Relaxed crystal structures

Rb2(NH2)Cl (R-3m), relaxed in r2SCAN+rVV10:
{"group": "R-3m", "cell": {"a": 4.814, "c": 38.848}, "sites": [["Rb", "3a", 0, 0, 0], ["Rb", "3b", 0, 0, 0.5], ["Rb", "6c", 0, 0, 0.24], ["N", "6c", 0, 0, 0.1294], ["H", "6c", 0, 0, 0.1041], ["H", "6c", 0, 0, 0.1547], ["Cl", "6c", 0, 0, 0.3797]]}

Rb2(NH2)Cl (P21/m), relaxed in r2SCAN+rVV10:
{"group": "P2_1/m", "cell": {"a": 8.403, "b": 4.312, "c": 7.364, "beta": 106.82}, "sites": [["Rb", "2e", 0.9583, 0.25, 0.2208], ["Rb", "2e", 0.4573, 0.25, 0.7515], ["N", "2e", 0.2544, 0.25, 1.019], ["H", "4f", 0.2486, 0.0692, 0.1072], ["Cl", "2e", 0.7627, 0.25, 0.5451]]}

Rb2(NH2)Cl (P21/m), relaxed in r2SCAN+rVV10:
{"group": "P2_1/m", "cell": {"a": 4.021, "b": 7.956, "c": 7.414, "beta": 98.78}, "sites": [["Rb", "4f", -0.0774, 0.0043, 0.2411], ["N", "2e", 0.3082, 0.25, 1.0385], ["H", "2e", 0.4088, 0.25, 0.1738], ["H", "2e", 0.5185, 0.25, 0.9755], ["Cl", "2e", 0.5153, 0.25, 0.5245]]}

Rb2(NH2)Cl (P21/m), relaxed in r2SCAN+rVV10:
{"group": "P2_1/m", "cell": {"a": 6.455, "b": 4.225, "c": 9.464, "beta": 92.48}, "sites": [["Rb", "2e", 0.1783, 0.25, 0.1269], ["Rb", "2e", 0.2612, 0.25, 0.6417], ["N", "2e", 0.7213, 0.25, 0.1027], ["H", "4f", 0.3804, 0.5637, 0.906], ["Cl", "2e", 0.759, 0.25, 0.6194]]}

Rb2(NH2)Cl (Pnma), relaxed in r2SCAN+rVV10:
{"group": "Pbnm", "cell": {"a": 7.871, "b": 7.348, "c": 8.104}, "sites": [["Rb", "8d", 0.7105, 0.282, 0.0276], ["N", "4c", 0.9384, 0.0532, 0.25], ["H", "4c", 0.9901, 0.1808, 0.25], ["H", "4c", 0.0447, -0.0278, 0.25], ["Cl", "4c", 0.0505, 0.5214, 0.25]]}

Rb2(NH2)Cl (Pmn21), relaxed in r2SCAN+rVV10:
{"group": "Pmn2_1", "cell": {"a": 5.423, "b": 7.304, "c": 5.786}, "sites": [["Rb", "2a", 0, 0.2264, 0], ["Rb", "2a", 0, 0.7505, 0.0297], ["N", "2a", 0, 0.0109, 0.4071], ["H", "2a", 0, 0.1382, 0.4813], ["H", "2a", 0, 0.9274, 0.5492], ["Cl", "2a", 0, 0.509, 0.5243]]}

Rb2(NH2)Cl (Pnma), relaxed in r2SCAN+rVV10:
{"group": "Pnma", "cell": {"a": 16.44, "b": 4.227, "c": 7.312}, "sites": [["Rb", "4c", 0.018, 0.25, 0.7695], ["Rb", "4c", 0.2308, 0.75, 0.9215], ["N", "4c", 0.1236, 0.25, 0.097], ["H", "8d", 0.128, 0.0656, 0.1876], ["Cl", "4c", 0.1273, 0.75, 0.5432]]}

Rb2(NH2)Cl (P21/m), relaxed in r2SCAN+rVV10:
{"group": "P2_1/m", "cell": {"a": 3.981, "b": 7.956, "c": 14.984, "beta": 99.11}, "sites": [["Rb", "2a", 0, 0, 0], ["Rb", "2c", 0, 0, 0.5], ["Rb", "4f", 0.8394, 0.0005, 0.2397], ["N", "2e", 0.2303, 0.25, 0.1432], ["H", "2e", 0.3246, 0.25, 0.2108], ["H", "2e", 0.4481, 0.25, 0.1146], ["N", "2e", 0.6025, 0.75, 0.0967], ["H", "2e", 0.5125, 0.75, 0.0288], ["H", "2e", 0.3815, 0.75, 0.1239], ["Cl", "2e", 0.4294, 0.25, 0.3786], ["Cl", "2e", 0.4113, 0.75, 0.3622]]}

Rb2(NH2)Cl (Pmmn), relaxed in r2SCAN+rVV10:
{"group": "Pmmn", "origin": 2, "cell": {"a": 5.42, "b": 8.024, "c": 5.174}, "sites": [["Rb", "4e", 0.25, 0.0119, 0.2232], ["N", "2a", 0.25, 0.25, 0.7749], ["H", "4f", 0.1041, 0.25, 0.649], ["Cl", "2b", 0.25, 0.75, 0.7221]]}

Rb2(NH2)Cl (Pbcm), relaxed in r2SCAN+rVV10:
{"group": "Pbcm", "cell": {"a": 4.022, "b": 14.654, "c": 7.954}, "sites": [["Rb", "8e", 0.8535, 0.1206, 0.0043], ["N", "4d", 0.2964, 0.0193, 0.25], ["H", "4d", 0.3581, 0.087, 0.25], ["H", "4d", 0.5246, 0.9879, 0.25], ["Cl", "4d", 0.3539, 0.2623, 0.25]]}

Rb2(NH2)Cl (Pmc21), relaxed in r2SCAN+rVV10:
{"group": "Pmc2_1", "cell": {"a": 4.006, "b": 7.505, "c": 7.737}, "sites": [["Rb", "2a", 0, 0.9913, 0.205], ["Rb", "2a", 0, 0.5573, 0.7533], ["N", "2b", 0.5, 0.7892, 0.9225], ["H", "2b", 0.5, 0.9187, -0.0364], ["H", "2b", 0.5, 0.7193, 1.0364], ["Cl", "2b", 0.5, 0.2686, -0.0572]]}

Rb2(NH2)Cl (Cmcm), relaxed in r2SCAN+rVV10:
{"group": "Cmcm", "cell": {"a": 3.819, "b": 14.949, "c": 8.107}, "sites": [["Rb", "8f", 0, 0.1237, 0.0355], ["N", "4c", 0, 0.7291, 0.25], ["H", "8g", 0.2076, 0.7726, 0.25], ["Cl", "4c", 0, 0.4725, 0.25]]}
